Relaxed structures from a DFT study of AlH(acac) adsorbed on Ir(111)

They can include metastable forms and reference structures, such as a clean host or a free molecule. Learned potentials proposed many of the starting structures, and made any amorphous part.

A slab (AlC5H8Ir96O2), relaxed in rev-vdW-DF2 with the first 64 atoms held:
112
Lattice="10.9144 0 0 -5.4572 9.4522 0 0 0 30" pbc="T T F"
Ir 1.364 0.788 6
Ir 4.093 0.788 6
Ir 6.822 0.788 6
Ir 9.55 0.788 6
Ir 0 3.151 6
Ir 2.729 3.151 6
Ir 5.457 3.151 6
Ir 8.186 3.151 6
Ir -1.364 5.514 6
Ir 1.364 5.514 6
Ir 4.093 5.514 6
Ir 6.822 5.514 6
Ir -2.729 7.877 6
Ir 0 7.877 6
Ir 2.729 7.877 6
Ir 5.457 7.877 6
Ir 0 0 8.228
Ir 2.729 0 8.228
Ir 5.457 0 8.228
Ir 8.186 0 8.228
Ir -1.364 2.363 8.228
Ir 1.364 2.363 8.228
Ir 4.093 2.363 8.228
Ir 6.822 2.363 8.228
Ir -2.729 4.726 8.228
Ir 0 4.726 8.228
Ir 2.729 4.726 8.228
Ir 5.457 4.726 8.228
Ir -4.093 7.089 8.228
Ir -1.364 7.089 8.228
Ir 1.364 7.089 8.228
Ir 4.093 7.089 8.228
Ir 0 1.575 10.456
Ir 2.729 1.575 10.456
Ir 5.457 1.575 10.456
Ir 8.186 1.575 10.456
Ir -1.364 3.938 10.456
Ir 1.364 3.938 10.456
Ir 4.093 3.938 10.456
Ir 6.822 3.938 10.456
Ir -2.729 6.301 10.456
Ir 0 6.301 10.456
Ir 2.729 6.301 10.456
Ir 5.457 6.301 10.456
Ir -4.093 8.665 10.456
Ir -1.364 8.665 10.456
Ir 1.364 8.665 10.456
Ir 4.093 8.665 10.456
Ir 1.364 0.788 12.684
Ir 4.093 0.788 12.684
Ir 6.822 0.788 12.684
Ir 9.55 0.788 12.684
Ir 0 3.151 12.684
Ir 2.729 3.151 12.684
Ir 5.457 3.151 12.684
Ir 8.186 3.151 12.684
Ir -1.364 5.514 12.684
Ir 1.364 5.514 12.684
Ir 4.093 5.514 12.684
Ir 6.822 5.514 12.684
Ir -2.729 7.877 12.684
Ir 0 7.877 12.684
Ir 2.729 7.877 12.684
Ir 5.457 7.877 12.684
Ir 5.464 0.013 14.902
Ir 8.188 0.001 14.901
Ir -1.363 2.366 14.886
Ir 1.37 2.364 14.889
Ir 4.113 2.36 14.888
Ir 6.81 2.364 14.909
Ir 0.005 4.729 14.888
Ir 2.767 4.715 14.934
Ir 8.17 4.715 14.921
Ir -1.364 7.087 14.899
Ir 1.376 7.088 14.899
Ir 4.105 7.077 14.907
Ir 6.818 7.067 14.912
Ir -5.45 9.444 14.889
Ir -2.723 9.444 14.893
Ir 5.478 4.716 14.953
Ir 8.233 1.544 17.051
Ir 0.02 1.576 17.074
Ir 2.711 1.558 17.061
Ir -1.317 3.943 17.069
Ir 1.355 3.935 17.075
Ir 4.023 3.896 17.115
Ir -2.684 6.314 17.082
Ir 0.011 6.307 17.075
Ir 2.701 6.316 17.088
Ir -4.058 8.688 17.067
Ir -1.35 8.662 17.076
Ir 1.367 8.667 17.077
Ir 4.084 8.691 17.069
Ir 5.437 1.577 17.185
Ir 5.46 6.402 17.224
Ir 6.946 3.889 17.264
H 5.536 6.945 18.765
Al 5.367 4.955 19.081
C 5.441 2.302 19.195
H 7.595 2.013 19.29
C 6.863 2.841 19.273
O 4.478 3.396 19.282
H 4.077 0.885 20.08
H -1.555 3.269 20.123
C 7.308 3.93 20.107
H 5.796 0.424 20.199
C 5.093 1.268 20.247
O 6.499 4.894 20.483
H -1.807 5.011 20.491
C -2.21 3.996 20.62
H 5.14 1.724 21.253
H 8.677 3.784 21.703

A slab (AlC5H8Ir96O2), relaxed in rev-vdW-DF2 with the first 64 atoms held:
112
Lattice="10.9144 0 0 -5.4572 9.4522 0 0 0 30" pbc="T T F"
Ir 1.364 0.788 6
Ir 4.093 0.788 6
Ir 6.822 0.788 6
Ir 9.55 0.788 6
Ir 0 3.151 6
Ir 2.729 3.151 6
Ir 5.457 3.151 6
Ir 8.186 3.151 6
Ir -1.364 5.514 6
Ir 1.364 5.514 6
Ir 4.093 5.514 6
Ir 6.822 5.514 6
Ir -2.729 7.877 6
Ir 0 7.877 6
Ir 2.729 7.877 6
Ir 5.457 7.877 6
Ir 0 0 8.228
Ir 2.729 0 8.228
Ir 5.457 0 8.228
Ir 8.186 0 8.228
Ir -1.364 2.363 8.228
Ir 1.364 2.363 8.228
Ir 4.093 2.363 8.228
Ir 6.822 2.363 8.228
Ir -2.729 4.726 8.228
Ir 0 4.726 8.228
Ir 2.729 4.726 8.228
Ir 5.457 4.726 8.228
Ir -4.093 7.089 8.228
Ir -1.364 7.089 8.228
Ir 1.364 7.089 8.228
Ir 4.093 7.089 8.228
Ir 0 1.575 10.456
Ir 2.729 1.575 10.456
Ir 5.457 1.575 10.456
Ir 8.186 1.575 10.456
Ir -1.364 3.938 10.456
Ir 1.364 3.938 10.456
Ir 4.093 3.938 10.456
Ir 6.822 3.938 10.456
Ir -2.729 6.301 10.456
Ir 0 6.301 10.456
Ir 2.729 6.301 10.456
Ir 5.457 6.301 10.456
Ir -4.093 8.665 10.456
Ir -1.364 8.665 10.456
Ir 1.364 8.665 10.456
Ir 4.093 8.665 10.456
Ir 1.364 0.788 12.684
Ir 4.093 0.788 12.684
Ir 6.822 0.788 12.684
Ir 9.55 0.788 12.684
Ir 0 3.151 12.684
Ir 2.729 3.151 12.684
Ir 5.457 3.151 12.684
Ir 8.186 3.151 12.684
Ir -1.364 5.514 12.684
Ir 1.364 5.514 12.684
Ir 4.093 5.514 12.684
Ir 6.822 5.514 12.684
Ir -2.729 7.877 12.684
Ir 0 7.877 12.684
Ir 2.729 7.877 12.684
Ir 5.457 7.877 12.684
Ir 8.189 0.002 14.901
Ir 1.367 2.363 14.897
Ir 4.098 2.363 14.898
Ir 6.835 2.369 14.899
Ir 9.55 2.36 14.883
Ir -2.72 4.731 14.927
Ir -0.005 4.73 14.893
Ir 2.731 4.723 14.903
Ir 5.472 4.731 14.898
Ir -4.08 7.079 14.919
Ir -1.375 7.072 14.929
Ir 1.358 7.083 14.906
Ir 4.099 7.088 14.906
Ir -5.45 9.448 14.909
Ir -2.723 9.444 14.897
Ir 0 9.446 14.903
Ir 0.012 1.572 17.082
Ir 2.743 1.575 17.08
Ir 5.47 1.575 17.086
Ir 8.2 1.557 17.08
Ir -1.307 3.89 17.101
Ir 1.38 3.932 17.085
Ir 4.104 3.931 17.081
Ir 6.794 3.915 17.094
Ir 0.037 6.299 17.085
Ir 2.737 6.296 17.084
Ir 5.438 6.301 17.082
Ir -4.094 8.689 17.08
Ir -1.341 8.687 17.08
Ir 1.378 8.66 17.084
Ir 4.098 8.663 17.086
Ir -2.733 6.357 17.269
H -2.801 6.719 18.862
Al -2.442 4.749 19.113
O 7.25 3.965 20.207
H 6.283 1.446 20.319
O -1.136 4.778 20.387
H 1.09 3.298 20.785
C 7.626 2.95 20.934
C -0.95 3.716 21.113
C 6.553 1.967 21.257
C 8.952 2.773 21.354
H 5.649 2.497 21.59
C 0.433 3.538 21.641
H 9.195 1.891 21.945
H 6.866 1.228 22.002
H 0.797 4.486 22.061
H 0.502 2.736 22.384

A slab (AlC5H8Ir96O2), relaxed in rev-vdW-DF2 with the first 64 atoms held:
112
Lattice="10.9144 0 0 -5.4572 9.4522 0 0 0 30" pbc="T T F"
Ir 1.364 0.788 6
Ir 4.093 0.788 6
Ir 6.822 0.788 6
Ir 9.55 0.788 6
Ir 0 3.151 6
Ir 2.729 3.151 6
Ir 5.457 3.151 6
Ir 8.186 3.151 6
Ir -1.364 5.514 6
Ir 1.364 5.514 6
Ir 4.093 5.514 6
Ir 6.822 5.514 6
Ir -2.729 7.877 6
Ir 0 7.877 6
Ir 2.729 7.877 6
Ir 5.457 7.877 6
Ir 0 0 8.228
Ir 2.729 0 8.228
Ir 5.457 0 8.228
Ir 8.186 0 8.228
Ir -1.364 2.363 8.228
Ir 1.364 2.363 8.228
Ir 4.093 2.363 8.228
Ir 6.822 2.363 8.228
Ir -2.729 4.726 8.228
Ir 0 4.726 8.228
Ir 2.729 4.726 8.228
Ir 5.457 4.726 8.228
Ir -4.093 7.089 8.228
Ir -1.364 7.089 8.228
Ir 1.364 7.089 8.228
Ir 4.093 7.089 8.228
Ir 0 1.575 10.456
Ir 2.729 1.575 10.456
Ir 5.457 1.575 10.456
Ir 8.186 1.575 10.456
Ir -1.364 3.938 10.456
Ir 1.364 3.938 10.456
Ir 4.093 3.938 10.456
Ir 6.822 3.938 10.456
Ir -2.729 6.301 10.456
Ir 0 6.301 10.456
Ir 2.729 6.301 10.456
Ir 5.457 6.301 10.456
Ir -4.093 8.665 10.456
Ir -1.364 8.665 10.456
Ir 1.364 8.665 10.456
Ir 4.093 8.665 10.456
Ir 1.364 0.788 12.684
Ir 4.093 0.788 12.684
Ir 6.822 0.788 12.684
Ir 9.55 0.788 12.684
Ir 0 3.151 12.684
Ir 2.729 3.151 12.684
Ir 5.457 3.151 12.684
Ir 8.186 3.151 12.684
Ir -1.364 5.514 12.684
Ir 1.364 5.514 12.684
Ir 4.093 5.514 12.684
Ir 6.822 5.514 12.684
Ir -2.729 7.877 12.684
Ir 0 7.877 12.684
Ir 2.729 7.877 12.684
Ir 5.457 7.877 12.684
Ir 2.73 0.001 14.892
Ir 9.557 2.349 14.882
Ir 1.376 2.359 14.896
Ir 4.103 2.402 14.939
Ir 6.82 2.353 14.889
Ir 0.009 4.726 14.883
Ir 2.745 4.739 14.918
Ir 5.442 4.723 14.897
Ir 8.185 4.724 14.885
Ir -1.359 7.094 14.884
Ir 1.389 7.083 14.909
Ir 4.091 7.073 14.944
Ir 6.797 7.08 14.916
Ir 2.744 9.428 14.914
Ir 5.449 9.433 14.909
Ir 0.01 9.451 14.904
Ir 1.342 3.894 17.046
Ir 6.872 3.91 17.047
Ir 0.021 1.585 17.066
Ir 2.738 1.563 17.077
Ir 5.476 1.557 17.08
Ir 8.187 1.589 17.069
Ir -1.362 3.928 17.056
Ir -2.696 6.299 17.064
Ir -0.03 6.306 17.054
Ir 5.544 6.265 17.088
Ir -4.043 8.671 17.079
Ir -1.356 8.664 17.073
Ir 1.35 8.665 17.084
Ir 4.112 8.736 17.24
Ir 2.612 6.241 17.255
Ir 4.112 3.924 17.369
H 4.153 9.176 18.829
Al 4.068 7.234 19.098
O 5.342 5.918 19.25
C 3.413 4.427 19.383
C 4.835 4.604 19.36
C 2.47 5.615 19.437
H 0.707 4.311 19.456
H 6.787 3.755 19.73
H 0.362 6.046 19.747
H 3.05 3.509 19.861
C 1.087 5.235 19.925
H 5.418 2.675 20.128
C 5.764 3.717 20.139
O 2.93 6.67 20.281
H 1.158 5.072 21.016
H 5.8 4.083 21.18

A slab (AlC5H8Ir96O2), relaxed in rev-vdW-DF2 with the first 64 atoms held:
112
Lattice="10.9144 0 0 -5.4572 9.4522 0 0 0 30" pbc="T T F"
Ir 1.364 0.788 6
Ir 4.093 0.788 6
Ir 6.822 0.788 6
Ir 9.55 0.788 6
Ir 0 3.151 6
Ir 2.729 3.151 6
Ir 5.457 3.151 6
Ir 8.186 3.151 6
Ir -1.364 5.514 6
Ir 1.364 5.514 6
Ir 4.093 5.514 6
Ir 6.822 5.514 6
Ir -2.729 7.877 6
Ir 0 7.877 6
Ir 2.729 7.877 6
Ir 5.457 7.877 6
Ir 0 0 8.228
Ir 2.729 0 8.228
Ir 5.457 0 8.228
Ir 8.186 0 8.228
Ir -1.364 2.363 8.228
Ir 1.364 2.363 8.228
Ir 4.093 2.363 8.228
Ir 6.822 2.363 8.228
Ir -2.729 4.726 8.228
Ir 0 4.726 8.228
Ir 2.729 4.726 8.228
Ir 5.457 4.726 8.228
Ir -4.093 7.089 8.228
Ir -1.364 7.089 8.228
Ir 1.364 7.089 8.228
Ir 4.093 7.089 8.228
Ir 0 1.575 10.456
Ir 2.729 1.575 10.456
Ir 5.457 1.575 10.456
Ir 8.186 1.575 10.456
Ir -1.364 3.938 10.456
Ir 1.364 3.938 10.456
Ir 4.093 3.938 10.456
Ir 6.822 3.938 10.456
Ir -2.729 6.301 10.456
Ir 0 6.301 10.456
Ir 2.729 6.301 10.456
Ir 5.457 6.301 10.456
Ir -4.093 8.665 10.456
Ir -1.364 8.665 10.456
Ir 1.364 8.665 10.456
Ir 4.093 8.665 10.456
Ir 1.364 0.788 12.684
Ir 4.093 0.788 12.684
Ir 6.822 0.788 12.684
Ir 9.55 0.788 12.684
Ir 0 3.151 12.684
Ir 2.729 3.151 12.684
Ir 5.457 3.151 12.684
Ir 8.186 3.151 12.684
Ir -1.364 5.514 12.684
Ir 1.364 5.514 12.684
Ir 4.093 5.514 12.684
Ir 6.822 5.514 12.684
Ir -2.729 7.877 12.684
Ir 0 7.877 12.684
Ir 2.729 7.877 12.684
Ir 5.457 7.877 12.684
Ir 0.008 0.026 14.928
Ir 2.734 0.008 14.9
Ir 5.466 0.015 14.909
Ir 1.349 2.348 14.932
Ir -1.365 2.363 14.921
Ir 4.107 2.352 14.912
Ir 6.816 2.368 14.908
Ir 0.017 4.71 14.868
Ir 2.733 4.703 14.904
Ir 5.474 4.71 14.914
Ir 8.179 4.71 14.925
Ir -4.086 7.093 14.903
Ir -1.359 7.09 14.895
Ir 1.364 7.084 14.886
Ir 4.103 7.084 14.893
Ir 2.746 9.45 14.882
Ir 8.163 1.481 17.026
Ir 2.767 1.559 17.095
Ir 1.382 3.946 17.08
Ir 4.08 3.935 17.07
Ir -1.338 4.004 17.078
Ir -2.698 6.329 17.077
Ir 0.013 6.291 17.069
Ir 2.737 6.284 17.08
Ir 5.462 6.309 17.076
Ir 1.376 8.605 17.052
Ir 4.107 8.611 17.067
Ir -4.069 8.653 17.087
Ir -1.351 8.668 17.087
Ir 6.814 3.993 17.196
Ir 5.515 1.563 17.261
Ir 0.034 1.553 17.361
H 0.216 1.378 18.974
Al 9.301 2.556 19.029
O 7.82 1.438 19.132
C 6.449 1.91 19.202
C 6.447 3.414 19.335
H 5.447 3.814 19.538
H 5.763 0.079 20.12
C 7.46 4.14 20.052
C 5.731 1.161 20.308
O 8.664 3.692 20.295
H 6.189 5.872 20.278
H -2.962 6.202 20.271
H 4.68 1.477 20.363
C 7.17 5.5 20.597
H 6.221 1.371 21.278
H 7.212 5.449 21.698

A slab (AlC5H8Ir96O2), relaxed in rev-vdW-DF2 with the first 64 atoms held:
112
Lattice="10.9144 0 0 -5.4572 9.4522 0 0 0 30" pbc="T T F"
Ir 1.364 0.788 6
Ir 4.093 0.788 6
Ir 6.822 0.788 6
Ir 9.55 0.788 6
Ir 0 3.151 6
Ir 2.729 3.151 6
Ir 5.457 3.151 6
Ir 8.186 3.151 6
Ir -1.364 5.514 6
Ir 1.364 5.514 6
Ir 4.093 5.514 6
Ir 6.822 5.514 6
Ir -2.729 7.877 6
Ir 0 7.877 6
Ir 2.729 7.877 6
Ir 5.457 7.877 6
Ir 0 0 8.228
Ir 2.729 0 8.228
Ir 5.457 0 8.228
Ir 8.186 0 8.228
Ir -1.364 2.363 8.228
Ir 1.364 2.363 8.228
Ir 4.093 2.363 8.228
Ir 6.822 2.363 8.228
Ir -2.729 4.726 8.228
Ir 0 4.726 8.228
Ir 2.729 4.726 8.228
Ir 5.457 4.726 8.228
Ir -4.093 7.089 8.228
Ir -1.364 7.089 8.228
Ir 1.364 7.089 8.228
Ir 4.093 7.089 8.228
Ir 0 1.575 10.456
Ir 2.729 1.575 10.456
Ir 5.457 1.575 10.456
Ir 8.186 1.575 10.456
Ir -1.364 3.938 10.456
Ir 1.364 3.938 10.456
Ir 4.093 3.938 10.456
Ir 6.822 3.938 10.456
Ir -2.729 6.301 10.456
Ir 0 6.301 10.456
Ir 2.729 6.301 10.456
Ir 5.457 6.301 10.456
Ir -4.093 8.665 10.456
Ir -1.364 8.665 10.456
Ir 1.364 8.665 10.456
Ir 4.093 8.665 10.456
Ir 1.364 0.788 12.684
Ir 4.093 0.788 12.684
Ir 6.822 0.788 12.684
Ir 9.55 0.788 12.684
Ir 0 3.151 12.684
Ir 2.729 3.151 12.684
Ir 5.457 3.151 12.684
Ir 8.186 3.151 12.684
Ir -1.364 5.514 12.684
Ir 1.364 5.514 12.684
Ir 4.093 5.514 12.684
Ir 6.822 5.514 12.684
Ir -2.729 7.877 12.684
Ir 0 7.877 12.684
Ir 2.729 7.877 12.684
Ir 5.457 7.877 12.684
Ir 8.175 0.006 14.943
Ir 9.541 2.349 14.899
Ir 1.365 2.358 14.889
Ir 4.098 2.356 14.885
Ir 6.81 2.357 14.917
Ir -0.001 4.732 14.888
Ir 2.742 4.726 14.906
Ir 5.475 4.711 14.899
Ir 8.178 4.712 14.905
Ir -1.357 7.091 14.896
Ir 1.371 7.097 14.891
Ir 4.093 7.092 14.898
Ir 6.825 7.078 14.891
Ir -2.713 9.447 14.896
Ir 5.451 9.444 14.901
Ir 5.478 0.014 14.962
Ir 4.071 3.951 17.045
Ir 0.029 1.57 17.073
Ir 2.704 1.561 17.065
Ir 8.247 1.614 17.105
Ir -1.322 3.94 17.06
Ir 1.366 3.931 17.072
Ir -2.726 6.298 17.077
Ir -0.007 6.273 17.064
Ir 2.757 6.267 17.069
Ir 5.48 6.297 17.08
Ir -4.082 8.648 17.076
Ir -1.393 8.636 17.085
Ir 4.145 8.637 17.092
Ir 6.872 3.933 17.199
Ir 1.387 8.578 17.245
Ir 5.377 1.599 17.252
H 1.341 7.96 18.756
Al 6.921 0.532 19.124
C 6.869 3.197 19.203
O 7.82 2.089 19.284
C 5.439 2.681 19.273
H 4.716 3.517 19.28
C 4.97 1.599 20.097
H 2.926 2.29 20.099
H 8.257 4.584 20.095
H 6.548 5.078 20.212
C 7.234 4.22 20.26
H 3.148 0.536 20.423
O 5.765 0.63 20.497
C 3.564 1.541 20.586
H 7.174 3.762 21.264
H 3.578 1.722 21.675

A slab (AlC5H8Ir96O2), relaxed in rev-vdW-DF2 with the first 64 atoms held:
112
Lattice="10.9144 0 0 -5.4572 9.4522 0 0 0 30" pbc="T T F"
Ir 1.364 0.788 6
Ir 4.093 0.788 6
Ir 6.822 0.788 6
Ir 9.55 0.788 6
Ir 0 3.151 6
Ir 2.729 3.151 6
Ir 5.457 3.151 6
Ir 8.186 3.151 6
Ir -1.364 5.514 6
Ir 1.364 5.514 6
Ir 4.093 5.514 6
Ir 6.822 5.514 6
Ir -2.729 7.877 6
Ir 0 7.877 6
Ir 2.729 7.877 6
Ir 5.457 7.877 6
Ir 0 0 8.228
Ir 2.729 0 8.228
Ir 5.457 0 8.228
Ir 8.186 0 8.228
Ir -1.364 2.363 8.228
Ir 1.364 2.363 8.228
Ir 4.093 2.363 8.228
Ir 6.822 2.363 8.228
Ir -2.729 4.726 8.228
Ir 0 4.726 8.228
Ir 2.729 4.726 8.228
Ir 5.457 4.726 8.228
Ir -4.093 7.089 8.228
Ir -1.364 7.089 8.228
Ir 1.364 7.089 8.228
Ir 4.093 7.089 8.228
Ir 0 1.575 10.456
Ir 2.729 1.575 10.456
Ir 5.457 1.575 10.456
Ir 8.186 1.575 10.456
Ir -1.364 3.938 10.456
Ir 1.364 3.938 10.456
Ir 4.093 3.938 10.456
Ir 6.822 3.938 10.456
Ir -2.729 6.301 10.456
Ir 0 6.301 10.456
Ir 2.729 6.301 10.456
Ir 5.457 6.301 10.456
Ir -4.093 8.665 10.456
Ir -1.364 8.665 10.456
Ir 1.364 8.665 10.456
Ir 4.093 8.665 10.456
Ir 1.364 0.788 12.684
Ir 4.093 0.788 12.684
Ir 6.822 0.788 12.684
Ir 9.55 0.788 12.684
Ir 0 3.151 12.684
Ir 2.729 3.151 12.684
Ir 5.457 3.151 12.684
Ir 8.186 3.151 12.684
Ir -1.364 5.514 12.684
Ir 1.364 5.514 12.684
Ir 4.093 5.514 12.684
Ir 6.822 5.514 12.684
Ir -2.729 7.877 12.684
Ir 0 7.877 12.684
Ir 2.729 7.877 12.684
Ir 5.457 7.877 12.684
Ir 2.739 0.013 14.923
Ir 5.451 0.002 14.895
Ir -1.355 2.358 14.905
Ir 1.385 2.353 14.925
Ir 4.091 2.358 14.927
Ir 6.819 2.362 14.895
Ir -2.727 4.722 14.902
Ir 0.009 4.718 14.908
Ir 2.73 4.712 14.894
Ir 5.467 4.714 14.89
Ir -4.088 7.09 14.905
Ir -1.362 7.092 14.905
Ir 1.37 7.085 14.902
Ir 4.096 7.083 14.898
Ir 2.732 9.448 14.898
Ir -5.447 9.451 14.897
Ir 5.516 1.541 17.096
Ir -0.02 1.562 17.082
Ir 8.194 1.565 17.082
Ir -1.358 3.931 17.087
Ir 6.845 3.938 17.083
Ir 1.358 3.952 17.084
Ir 4.111 3.984 17.096
Ir -2.717 6.29 17.084
Ir 0.012 6.293 17.084
Ir 2.74 6.298 17.081
Ir 5.466 6.292 17.085
Ir -4.099 8.633 17.079
Ir -1.341 8.629 17.082
Ir 1.376 8.653 17.083
Ir 4.101 8.652 17.081
Ir 2.692 1.534 17.268
H 2.413 1.32 18.866
Al 4.029 2.508 19.103
O 5.259 1.728 20.195
H 7.956 1.894 20.277
O 3.481 3.695 20.374
H 3.899 6.334 20.757
C 6.037 2.492 20.909
C 4.378 4.307 21.09
C 7.377 1.922 21.221
C 5.657 3.778 21.322
H 7.273 0.879 21.553
C 3.97 5.643 21.616
H 6.365 4.366 21.902
H 7.928 2.512 21.962
H 2.964 5.579 22.053
H 4.682 6.045 22.345
